Relaxed structures: PtAl with Pd on 3 of 12 Pt sites

The cell and atoms relaxed within their starting symmetry. The learned potential PET-MAD chose the sites of any additives.

The crystal (Al12Pd3Pt9), relaxed in r2SCAN:
{"group": "P3_2", "cell": {"a": 6.899, "c": 8.427}, "sites": [["Al", "3a", 0.1028, 0.0649, 0.3867], ["Al", "3a", 0.2723, 0.7121, 0.7174], ["Al", "3a", 0.3352, 0.3309, 0.8443], ["Al", "3a", 0.6039, 0.3735, 0.3843], ["Pd", "3a", 0.0375, 0.4341, 0.9491], ["Pt", "3a", 0.0693, 0.3018, 0.6187], ["Pt", "3a", 0.3302, 0.3297, 0.1523], ["Pt", "3a", 0.3737, 0.1053, 0.6137]]}
